Relaxed structures from a DFT study of an adlayer of hfac on Ir(211)

They can include metastable forms and reference structures, such as a clean host or a free molecule. Learned potentials proposed many of the starting structures, and made any amorphous part.

A slab (C10F12H2Ir120O4), relaxed in rev-vdW-DF2 with the first 60 atoms held:
148
Lattice="13.643 0 0 -2.7286 13.3674 0 0 0 30" pbc="T T F"
Ir 6.822 0 6
Ir -0.273 1.337 6
Ir 6.276 2.674 6
Ir -0.819 4.01 6
Ir 5.73 5.347 6
Ir -1.364 6.684 6
Ir 5.184 8.02 6
Ir -1.91 9.357 6
Ir 4.639 10.694 6
Ir -2.456 12.031 6
Ir 2.183 0.446 6.788
Ir 8.732 1.782 6.788
Ir 1.637 3.119 6.788
Ir 8.186 4.456 6.788
Ir 1.091 5.792 6.788
Ir 7.64 7.129 6.788
Ir 0.546 8.466 6.788
Ir 7.094 9.803 6.788
Ir 0 11.139 6.788
Ir 6.549 12.476 6.788
Ir 11.187 0.891 7.575
Ir 4.093 2.228 7.575
Ir 10.642 3.565 7.575
Ir 3.547 4.901 7.575
Ir 10.096 6.238 7.575
Ir 3.002 7.575 7.575
Ir 9.55 8.912 7.575
Ir 2.456 10.248 7.575
Ir 9.004 11.585 7.575
Ir 1.91 12.922 7.575
Ir 0 0 8.363
Ir 6.549 1.337 8.363
Ir -0.546 2.674 8.363
Ir 6.003 4.01 8.363
Ir -1.091 5.347 8.363
Ir 5.457 6.684 8.363
Ir -1.637 8.02 8.363
Ir 4.912 9.357 8.363
Ir -2.183 10.694 8.363
Ir 4.366 12.031 8.363
Ir 9.004 0.446 9.151
Ir 1.91 1.782 9.151
Ir 8.459 3.119 9.151
Ir 1.364 4.456 9.151
Ir 7.913 5.792 9.151
Ir 0.819 7.129 9.151
Ir 7.367 8.466 9.151
Ir 0.273 9.803 9.151
Ir 6.822 11.139 9.151
Ir -0.273 12.476 9.151
Ir 4.366 0.891 9.938
Ir 10.914 2.228 9.938
Ir 3.82 3.565 9.938
Ir 10.369 4.901 9.938
Ir 3.274 6.238 9.938
Ir 9.823 7.575 9.938
Ir 2.729 8.912 9.938
Ir 9.277 10.248 9.938
Ir 2.183 11.585 9.938
Ir 8.732 12.922 9.938
Ir 13.34 1.328 10.721
Ir 6.245 2.665 10.723
Ir 12.799 4.003 10.719
Ir 5.705 5.338 10.718
Ir 12.255 6.675 10.716
Ir 5.158 8.014 10.715
Ir 11.699 9.356 10.718
Ir 4.607 10.692 10.718
Ir 11.161 12.025 10.719
Ir 4.065 13.363 10.717
Ir 7.615 7.122 11.447
Ir 2.149 0.442 11.456
Ir 8.698 1.778 11.456
Ir 1.605 3.115 11.459
Ir 8.16 4.447 11.453
Ir 1.072 5.785 11.452
Ir 0.507 8.456 11.455
Ir 7.057 9.792 11.459
Ir -0.031 11.128 11.457
Ir 6.516 12.473 11.455
Ir 11.181 0.93 12.303
Ir 4.087 2.264 12.302
Ir 10.645 3.571 12.302
Ir 3.551 4.907 12.303
Ir 10.099 6.235 12.264
Ir 3.006 7.572 12.265
Ir 9.569 8.888 12.297
Ir 2.472 10.222 12.298
Ir 9.008 11.591 12.264
Ir 1.911 12.927 12.262
Ir 13.638 0 13.144
Ir 6.534 1.33 13.141
Ir 13.093 2.672 13.134
Ir 6.016 4.02 13.145
Ir -1.076 5.353 13.126
Ir 5.464 6.695 13.112
Ir -1.639 8.026 13.117
Ir 4.915 9.357 13.112
Ir -2.178 10.691 13.136
Ir 4.364 12.028 13.139
Ir 8.974 0.433 13.778
Ir 1.885 1.77 13.781
Ir 8.408 3.088 13.765
Ir 1.319 4.43 13.767
Ir 7.866 5.8 13.758
Ir 0.78 7.13 13.761
Ir 7.38 8.46 13.779
Ir 0.279 9.796 13.787
Ir 6.793 11.136 13.776
Ir -0.307 12.471 13.775
Ir 4.266 0.843 14.502
Ir 9.172 10.26 14.505
Ir 2.073 11.595 14.504
Ir 8.631 12.877 14.501
Ir 10.837 2.198 14.559
Ir 3.752 3.536 14.556
Ir 10.288 4.894 14.55
Ir 3.211 6.228 14.557
Ir 9.735 7.566 14.58
Ir 2.64 8.899 14.581
C 10.76 5.781 16.404
C 3.736 7.134 16.391
O 10.357 7.075 16.428
O 3.311 8.421 16.415
O 10.545 2.44 16.604
O 3.559 3.78 16.609
C 9.719 4.725 16.587
C 2.723 6.057 16.607
F -0.637 6.553 16.64
F 5.977 7.942 16.59
F 12.672 4.398 16.835
F 5.682 5.783 16.8
H 8.758 5.158 16.897
H 1.767 6.47 16.954
C 5.123 6.998 17.029
C 12.129 5.614 17.067
C 9.954 3.404 17.151
C 3.027 4.757 17.191
F 7.957 2.932 18.307
F 12.014 5.757 18.41
F 5.018 7.141 18.374
C 9.292 3.096 18.508
F 1.354 3.863 18.601
C 2.565 4.472 18.634
F 9.779 1.984 19.065
F 3.427 3.667 19.272
F 2.436 5.615 19.338
F 9.455 4.124 19.367

A slab (C10F12H2Ir120O4), relaxed in rev-vdW-DF2 with the first 60 atoms held:
148
Lattice="13.643 0 0 -2.7286 13.3674 0 0 0 30" pbc="T T F"
Ir 6.822 0 6
Ir -0.273 1.337 6
Ir 6.276 2.674 6
Ir -0.819 4.01 6
Ir 5.73 5.347 6
Ir -1.364 6.684 6
Ir 5.184 8.02 6
Ir -1.91 9.357 6
Ir 4.639 10.694 6
Ir -2.456 12.031 6
Ir 2.183 0.446 6.788
Ir 8.732 1.782 6.788
Ir 1.637 3.119 6.788
Ir 8.186 4.456 6.788
Ir 1.091 5.792 6.788
Ir 7.64 7.129 6.788
Ir 0.546 8.466 6.788
Ir 7.094 9.803 6.788
Ir 0 11.139 6.788
Ir 6.549 12.476 6.788
Ir 11.187 0.891 7.575
Ir 4.093 2.228 7.575
Ir 10.642 3.565 7.575
Ir 3.547 4.901 7.575
Ir 10.096 6.238 7.575
Ir 3.002 7.575 7.575
Ir 9.55 8.912 7.575
Ir 2.456 10.248 7.575
Ir 9.004 11.585 7.575
Ir 1.91 12.922 7.575
Ir 0 0 8.363
Ir 6.549 1.337 8.363
Ir -0.546 2.674 8.363
Ir 6.003 4.01 8.363
Ir -1.091 5.347 8.363
Ir 5.457 6.684 8.363
Ir -1.637 8.02 8.363
Ir 4.912 9.357 8.363
Ir -2.183 10.694 8.363
Ir 4.366 12.031 8.363
Ir 9.004 0.446 9.151
Ir 1.91 1.782 9.151
Ir 8.459 3.119 9.151
Ir 1.364 4.456 9.151
Ir 7.913 5.792 9.151
Ir 0.819 7.129 9.151
Ir 7.367 8.466 9.151
Ir 0.273 9.803 9.151
Ir 6.822 11.139 9.151
Ir -0.273 12.476 9.151
Ir 4.366 0.891 9.938
Ir 10.914 2.228 9.938
Ir 3.82 3.565 9.938
Ir 10.369 4.901 9.938
Ir 3.274 6.238 9.938
Ir 9.823 7.575 9.938
Ir 2.729 8.912 9.938
Ir 9.277 10.248 9.938
Ir 2.183 11.585 9.938
Ir 8.732 12.922 9.938
Ir 13.344 1.332 10.719
Ir 6.248 2.669 10.717
Ir 12.795 4.001 10.721
Ir 5.699 5.339 10.723
Ir 12.253 6.676 10.719
Ir 5.16 8.011 10.718
Ir 11.709 9.349 10.716
Ir 4.613 10.688 10.716
Ir 11.153 12.03 10.718
Ir 4.061 13.366 10.718
Ir 7.069 9.795 11.448
Ir 2.152 0.435 11.457
Ir 8.699 1.779 11.455
Ir 1.603 3.115 11.456
Ir 8.152 4.452 11.456
Ir 1.059 5.788 11.458
Ir 7.615 7.121 11.454
Ir 0.527 8.459 11.451
Ir -0.039 11.129 11.455
Ir 6.512 12.465 11.459
Ir 11.191 0.897 12.264
Ir 4.094 2.233 12.262
Ir 10.635 3.604 12.302
Ir 3.542 4.937 12.302
Ir 10.099 6.245 12.302
Ir 3.007 7.581 12.302
Ir 9.553 8.908 12.264
Ir 2.461 10.246 12.264
Ir 9.023 11.562 12.297
Ir 1.927 12.896 12.298
Ir 6.547 1.335 13.139
Ir 13.093 2.673 13.144
Ir 5.989 4.004 13.141
Ir 12.547 5.345 13.133
Ir 5.47 6.693 13.146
Ir -1.621 8.027 13.126
Ir 4.919 9.368 13.113
Ir 11.458 10.7 13.117
Ir 4.37 12.031 13.113
Ir -2.724 13.365 13.136
Ir 8.976 0.442 13.777
Ir 1.875 1.777 13.775
Ir 8.429 3.107 13.778
Ir 1.339 4.444 13.781
Ir 7.864 5.762 13.766
Ir 0.773 7.103 13.766
Ir 7.321 8.473 13.759
Ir 0.234 9.805 13.76
Ir 6.833 11.134 13.78
Ir -0.267 12.47 13.786
Ir 4.256 0.901 14.504
Ir 10.814 2.183 14.501
Ir 3.72 3.516 14.502
Ir 8.626 12.933 14.506
Ir 10.293 4.872 14.559
Ir 3.205 6.21 14.556
Ir 9.745 7.567 14.552
Ir 2.662 8.902 14.553
Ir 9.188 10.239 14.58
Ir 2.095 11.573 14.581
C 10.22 8.457 16.405
O 9.809 9.749 16.428
C 3.181 9.799 16.39
O 2.769 11.089 16.413
O 10.019 5.115 16.606
O 2.978 6.455 16.604
C 9.185 7.396 16.591
C 2.15 8.735 16.601
F -1.185 9.251 16.636
F 5.424 10.588 16.628
F 12.15 7.095 16.85
F 5.112 8.429 16.809
H 8.223 7.824 16.904
H 1.199 9.164 16.938
C 4.559 9.645 17.044
C 11.591 8.307 17.07
C 9.431 6.078 17.158
C 2.423 7.428 17.176
F 7.456 5.581 18.34
F 11.473 8.46 18.411
F 4.434 9.772 18.391
C 8.79 5.772 18.525
F 1.009 6.134 18.578
C 1.94 7.113 18.607
F 9.304 4.674 19.087
F 1.392 8.197 19.191
F 2.971 6.694 19.364
F 8.944 6.811 19.372

A slab (C10F12H2Ir120O4), relaxed in rev-vdW-DF2 with the first 60 atoms held:
148
Lattice="13.643 0 0 -2.7286 13.3674 0 0 0 30" pbc="T T F"
Ir 6.822 0 6
Ir -0.273 1.337 6
Ir 6.276 2.674 6
Ir -0.819 4.01 6
Ir 5.73 5.347 6
Ir -1.364 6.684 6
Ir 5.184 8.02 6
Ir -1.91 9.357 6
Ir 4.639 10.694 6
Ir -2.456 12.031 6
Ir 2.183 0.446 6.788
Ir 8.732 1.782 6.788
Ir 1.637 3.119 6.788
Ir 8.186 4.456 6.788
Ir 1.091 5.792 6.788
Ir 7.64 7.129 6.788
Ir 0.546 8.466 6.788
Ir 7.094 9.803 6.788
Ir 0 11.139 6.788
Ir 6.549 12.476 6.788
Ir 11.187 0.891 7.575
Ir 4.093 2.228 7.575
Ir 10.642 3.565 7.575
Ir 3.547 4.901 7.575
Ir 10.096 6.238 7.575
Ir 3.002 7.575 7.575
Ir 9.55 8.912 7.575
Ir 2.456 10.248 7.575
Ir 9.004 11.585 7.575
Ir 1.91 12.922 7.575
Ir 0 0 8.363
Ir 6.549 1.337 8.363
Ir -0.546 2.674 8.363
Ir 6.003 4.01 8.363
Ir -1.091 5.347 8.363
Ir 5.457 6.684 8.363
Ir -1.637 8.02 8.363
Ir 4.912 9.357 8.363
Ir -2.183 10.694 8.363
Ir 4.366 12.031 8.363
Ir 9.004 0.446 9.151
Ir 1.91 1.782 9.151
Ir 8.459 3.119 9.151
Ir 1.364 4.456 9.151
Ir 7.913 5.792 9.151
Ir 0.819 7.129 9.151
Ir 7.367 8.466 9.151
Ir 0.273 9.803 9.151
Ir 6.822 11.139 9.151
Ir -0.273 12.476 9.151
Ir 4.366 0.891 9.938
Ir 10.914 2.228 9.938
Ir 3.82 3.565 9.938
Ir 10.369 4.901 9.938
Ir 3.274 6.238 9.938
Ir 9.823 7.575 9.938
Ir 2.729 8.912 9.938
Ir 9.277 10.248 9.938
Ir 2.183 11.585 9.938
Ir 8.732 12.922 9.938
Ir 13.34 1.328 10.721
Ir 6.245 2.665 10.723
Ir 12.799 4.003 10.719
Ir 5.706 5.338 10.718
Ir 12.255 6.675 10.716
Ir 5.159 8.014 10.716
Ir 11.699 9.357 10.718
Ir 4.607 10.692 10.718
Ir 11.161 12.025 10.719
Ir 4.065 13.363 10.717
Ir 7.615 7.122 11.448
Ir 2.149 0.442 11.455
Ir 8.698 1.778 11.456
Ir 1.605 3.115 11.458
Ir 8.16 4.447 11.454
Ir 1.072 5.785 11.451
Ir 0.507 8.456 11.455
Ir 7.057 9.792 11.459
Ir -0.031 11.129 11.457
Ir 6.516 12.473 11.455
Ir 11.181 0.93 12.302
Ir 4.088 2.264 12.302
Ir 10.645 3.571 12.303
Ir 3.553 4.907 12.302
Ir 10.099 6.235 12.264
Ir 3.007 7.572 12.264
Ir 9.568 8.888 12.297
Ir 2.472 10.223 12.298
Ir 9.008 11.591 12.264
Ir 1.911 12.927 12.262
Ir 13.639 0 13.144
Ir 6.534 1.331 13.141
Ir 13.093 2.672 13.133
Ir 6.015 4.02 13.146
Ir -1.076 5.354 13.126
Ir 5.465 6.694 13.113
Ir 12.003 8.026 13.117
Ir 4.916 9.357 13.113
Ir -2.178 10.691 13.136
Ir 4.364 12.029 13.139
Ir 8.975 0.434 13.778
Ir 1.885 1.771 13.78
Ir 8.409 3.089 13.766
Ir 1.319 4.43 13.765
Ir 7.867 5.799 13.759
Ir 0.779 7.132 13.76
Ir 7.379 8.46 13.78
Ir 0.279 9.796 13.787
Ir 6.793 11.136 13.776
Ir -0.307 12.471 13.775
Ir 4.266 0.843 14.502
Ir 9.172 10.26 14.506
Ir 2.073 11.595 14.504
Ir 8.631 12.877 14.501
Ir 10.839 2.199 14.559
Ir 3.75 3.537 14.556
Ir 10.292 4.894 14.553
Ir 3.206 6.229 14.552
Ir 9.734 7.565 14.58
Ir 2.642 8.9 14.581
C 10.766 5.785 16.406
C 3.725 7.121 16.39
O 10.352 7.076 16.428
O 3.319 8.414 16.41
O 10.568 2.441 16.607
O 3.503 3.78 16.601
C 9.733 4.722 16.592
C 2.684 6.065 16.602
F -0.641 6.583 16.632
F 5.974 7.893 16.62
F 5.643 5.74 16.827
F 12.698 4.427 16.864
H 8.77 5.149 16.906
H 1.736 6.503 16.933
C 5.1 6.963 17.048
C 12.136 5.641 17.073
C 9.981 3.405 17.159
C 2.937 4.751 17.168
F 8.005 2.94 18.355
F 12.015 5.805 18.413
F 4.975 7.109 18.392
C 9.345 3.101 18.529
F 1.761 3.271 18.617
C 2.444 4.431 18.595
F 9.839 1.987 19.078
F 1.639 5.405 19.069
F 9.529 4.129 19.383
F 3.504 4.317 19.424

A slab (C15F18H3Ir120O6), relaxed in rev-vdW-DF2 with the first 60 atoms held:
162
Lattice="13.643 0 0 -2.7286 13.3674 0 0 0 30" pbc="T T F"
Ir 6.822 0 6
Ir -0.273 1.337 6
Ir 6.276 2.674 6
Ir -0.819 4.01 6
Ir 5.73 5.347 6
Ir -1.364 6.684 6
Ir 5.184 8.02 6
Ir -1.91 9.357 6
Ir 4.639 10.694 6
Ir -2.456 12.031 6
Ir 2.183 0.446 6.788
Ir 8.732 1.782 6.788
Ir 1.637 3.119 6.788
Ir 8.186 4.456 6.788
Ir 1.091 5.792 6.788
Ir 7.64 7.129 6.788
Ir 0.546 8.466 6.788
Ir 7.094 9.803 6.788
Ir 0 11.139 6.788
Ir 6.549 12.476 6.788
Ir 11.187 0.891 7.575
Ir 4.093 2.228 7.575
Ir 10.642 3.565 7.575
Ir 3.547 4.901 7.575
Ir 10.096 6.238 7.575
Ir 3.002 7.575 7.575
Ir 9.55 8.912 7.575
Ir 2.456 10.248 7.575
Ir 9.004 11.585 7.575
Ir 1.91 12.922 7.575
Ir 0 0 8.363
Ir 6.549 1.337 8.363
Ir -0.546 2.674 8.363
Ir 6.003 4.01 8.363
Ir -1.091 5.347 8.363
Ir 5.457 6.684 8.363
Ir -1.637 8.02 8.363
Ir 4.912 9.357 8.363
Ir -2.183 10.694 8.363
Ir 4.366 12.031 8.363
Ir 9.004 0.446 9.151
Ir 1.91 1.782 9.151
Ir 8.459 3.119 9.151
Ir 1.364 4.456 9.151
Ir 7.913 5.792 9.151
Ir 0.819 7.129 9.151
Ir 7.367 8.466 9.151
Ir 0.273 9.803 9.151
Ir 6.822 11.139 9.151
Ir -0.273 12.476 9.151
Ir 4.366 0.891 9.938
Ir 10.914 2.228 9.938
Ir 3.82 3.565 9.938
Ir 10.369 4.901 9.938
Ir 3.274 6.238 9.938
Ir 9.823 7.575 9.938
Ir 2.729 8.912 9.938
Ir 9.277 10.248 9.938
Ir 2.183 11.585 9.938
Ir 8.732 12.922 9.938
Ir 6.79 0.001 10.718
Ir 13.343 1.332 10.719
Ir 6.248 2.668 10.718
Ir 12.792 4.004 10.718
Ir 5.699 5.339 10.72
Ir 12.25 6.676 10.717
Ir 5.161 8.012 10.717
Ir 11.707 9.348 10.714
Ir 4.615 10.688 10.712
Ir 11.151 12.024 10.714
Ir 7.077 9.797 11.445
Ir 2.147 0.434 11.462
Ir 8.709 1.783 11.457
Ir 1.605 3.114 11.459
Ir 8.155 4.45 11.456
Ir 1.058 5.789 11.457
Ir 7.617 7.119 11.453
Ir 0.526 8.458 11.451
Ir -0.037 11.128 11.455
Ir 6.516 12.47 11.464
Ir 11.192 0.906 12.289
Ir 4.093 2.233 12.263
Ir 10.637 3.569 12.337
Ir 3.545 4.937 12.301
Ir 10.101 6.234 12.304
Ir 3.009 7.582 12.302
Ir 9.554 8.913 12.266
Ir 2.464 10.245 12.263
Ir 9.017 11.584 12.321
Ir 1.925 12.896 12.295
Ir 6.554 1.335 13.149
Ir -0.541 2.678 13.113
Ir 5.989 4.005 13.137
Ir -1.09 5.346 13.124
Ir 5.47 6.695 13.143
Ir -1.619 8.027 13.122
Ir 4.925 9.372 13.112
Ir -2.179 10.701 13.115
Ir 4.369 12.027 13.109
Ir 10.91 13.363 13.118
Ir 8.96 0.437 13.761
Ir 1.881 1.775 13.783
Ir 8.409 3.12 13.778
Ir 1.347 4.447 13.777
Ir 7.862 5.764 13.767
Ir 0.776 7.104 13.765
Ir 7.32 8.466 13.755
Ir 0.236 9.805 13.761
Ir 6.837 11.133 13.773
Ir -0.263 12.472 13.786
Ir 4.263 0.901 14.504
Ir 3.724 3.519 14.503
Ir 10.842 2.217 14.612
Ir 10.293 4.896 14.553
Ir 3.206 6.213 14.555
Ir 9.751 7.568 14.555
Ir 2.669 8.904 14.556
Ir 9.19 10.208 14.568
Ir 2.098 11.573 14.579
Ir 8.676 12.911 14.556
O 0.08 1.176 16.403
C 10.235 8.477 16.402
C 3.193 9.809 16.392
O 9.813 9.763 16.421
O 2.769 11.098 16.408
F 5.447 10.59 16.534
O 8.382 13.29 16.485
C 10.688 1.202 16.564
C 11.602 2.327 16.622
O 10.088 5.149 16.605
O 2.978 6.453 16.604
C 9.212 7.405 16.599
C 2.171 8.741 16.613
F -1.181 9.3 16.631
C 13.066 2.145 16.735
F 8.434 0.448 16.801
F -0.167 4.523 16.805
F -1.458 7.137 16.833
H 8.249 7.823 16.927
F 5.116 8.449 16.858
H 1.216 9.165 16.945
C 4.581 9.685 17.029
H 11.212 3.221 17.118
C 11.611 8.342 17.061
C 9.503 6.104 17.177
C 2.441 7.427 17.185
C 9.353 1.301 17.313
F 8.826 2.546 17.282
F 1.473 3.205 17.409
C 0.143 3.349 17.422
F 11.49 8.484 18.403
F 4.488 9.905 18.362
F 7.684 5.317 18.453
F 9.537 0.967 18.611
C 8.952 5.786 18.579
C 2.008 7.158 18.644
F -0.269 3.449 18.71
F 1.828 5.852 18.876
F 0.856 7.807 18.925
F 9.692 4.856 19.2
F 8.911 6.893 19.346
F 2.963 7.615 19.485

A slab (C15F18H3Ir120O6), relaxed in rev-vdW-DF2 with the first 60 atoms held:
162
Lattice="13.643 0 0 -2.7286 13.3674 0 0 0 30" pbc="T T F"
Ir 6.822 0 6
Ir -0.273 1.337 6
Ir 6.276 2.674 6
Ir -0.819 4.01 6
Ir 5.73 5.347 6
Ir -1.364 6.684 6
Ir 5.184 8.02 6
Ir -1.91 9.357 6
Ir 4.639 10.694 6
Ir -2.456 12.031 6
Ir 2.183 0.446 6.788
Ir 8.732 1.782 6.788
Ir 1.637 3.119 6.788
Ir 8.186 4.456 6.788
Ir 1.091 5.792 6.788
Ir 7.64 7.129 6.788
Ir 0.546 8.466 6.788
Ir 7.094 9.803 6.788
Ir 0 11.139 6.788
Ir 6.549 12.476 6.788
Ir 11.187 0.891 7.575
Ir 4.093 2.228 7.575
Ir 10.642 3.565 7.575
Ir 3.547 4.901 7.575
Ir 10.096 6.238 7.575
Ir 3.002 7.575 7.575
Ir 9.55 8.912 7.575
Ir 2.456 10.248 7.575
Ir 9.004 11.585 7.575
Ir 1.91 12.922 7.575
Ir 0 0 8.363
Ir 6.549 1.337 8.363
Ir -0.546 2.674 8.363
Ir 6.003 4.01 8.363
Ir -1.091 5.347 8.363
Ir 5.457 6.684 8.363
Ir -1.637 8.02 8.363
Ir 4.912 9.357 8.363
Ir -2.183 10.694 8.363
Ir 4.366 12.031 8.363
Ir 9.004 0.446 9.151
Ir 1.91 1.782 9.151
Ir 8.459 3.119 9.151
Ir 1.364 4.456 9.151
Ir 7.913 5.792 9.151
Ir 0.819 7.129 9.151
Ir 7.367 8.466 9.151
Ir 0.273 9.803 9.151
Ir 6.822 11.139 9.151
Ir -0.273 12.476 9.151
Ir 4.366 0.891 9.938
Ir 10.914 2.228 9.938
Ir 3.82 3.565 9.938
Ir 10.369 4.901 9.938
Ir 3.274 6.238 9.938
Ir 9.823 7.575 9.938
Ir 2.729 8.912 9.938
Ir 9.277 10.248 9.938
Ir 2.183 11.585 9.938
Ir 8.732 12.922 9.938
Ir 6.79 0.001 10.718
Ir 13.343 1.332 10.719
Ir 6.248 2.668 10.718
Ir 12.792 4.004 10.718
Ir 5.699 5.339 10.72
Ir 12.25 6.676 10.717
Ir 5.161 8.012 10.717
Ir 11.707 9.348 10.714
Ir 4.614 10.688 10.712
Ir 11.151 12.024 10.714
Ir 7.076 9.798 11.445
Ir 2.147 0.433 11.463
Ir 8.709 1.783 11.457
Ir 1.605 3.114 11.459
Ir 8.155 4.45 11.455
Ir 1.058 5.789 11.457
Ir 7.617 7.119 11.453
Ir 0.526 8.458 11.451
Ir -0.037 11.128 11.455
Ir 6.516 12.47 11.464
Ir 11.192 0.907 12.289
Ir 4.093 2.233 12.263
Ir 10.637 3.57 12.336
Ir 3.545 4.937 12.3
Ir 10.101 6.234 12.304
Ir 3.008 7.582 12.302
Ir 9.554 8.914 12.266
Ir 2.464 10.244 12.264
Ir 9.017 11.584 12.321
Ir 1.925 12.895 12.296
Ir 6.554 1.335 13.149
Ir -0.541 2.678 13.112
Ir 5.989 4.005 13.137
Ir -1.09 5.346 13.125
Ir 5.47 6.695 13.143
Ir -1.619 8.026 13.122
Ir 4.925 9.371 13.112
Ir -2.179 10.701 13.115
Ir 4.369 12.027 13.109
Ir 10.91 13.363 13.118
Ir 8.96 0.438 13.762
Ir 1.881 1.775 13.783
Ir 8.409 3.119 13.778
Ir 1.347 4.446 13.777
Ir 7.861 5.764 13.766
Ir 0.776 7.104 13.766
Ir 7.32 8.467 13.754
Ir 0.236 9.804 13.761
Ir 6.837 11.134 13.773
Ir -0.262 12.472 13.787
Ir 4.263 0.901 14.505
Ir 3.724 3.518 14.502
Ir 10.844 2.218 14.613
Ir 10.291 4.896 14.553
Ir 3.209 6.213 14.553
Ir 9.747 7.568 14.553
Ir 2.669 8.903 14.559
Ir 9.189 10.208 14.568
Ir 2.097 11.571 14.581
Ir 8.675 12.911 14.557
O 0.092 1.196 16.401
C 10.228 8.476 16.401
C 3.195 9.808 16.395
O 9.809 9.763 16.422
O 2.765 11.095 16.411
F 5.45 10.594 16.513
O 8.4 13.296 16.486
C 10.699 1.206 16.564
C 11.608 2.336 16.622
O 10.078 5.149 16.604
O 2.996 6.448 16.602
C 9.203 7.405 16.596
C 2.182 8.735 16.62
F -1.185 9.29 16.635
C 13.073 2.16 16.737
F 8.45 0.44 16.808
F -0.16 4.541 16.821
F 12.169 7.126 16.812
H 8.241 7.824 16.921
F 5.124 8.455 16.861
H 1.224 9.15 16.957
C 4.588 9.693 17.023
H 11.213 3.228 17.117
C 11.604 8.331 17.057
C 9.492 6.104 17.174
C 2.462 7.42 17.189
C 9.365 1.298 17.317
F 8.831 2.541 17.287
F 1.475 3.22 17.429
C 0.145 3.364 17.434
F 7.674 5.309 18.448
F 11.485 8.458 18.401
F 4.507 9.926 18.354
F 9.554 0.966 18.614
C 8.939 5.787 18.576
C 2.01 7.148 18.641
F -0.274 3.458 18.72
F 0.709 7.497 18.788
F 2.146 5.861 18.974
F 9.683 4.864 19.201
F 8.888 6.896 19.34
F 2.739 7.897 19.498
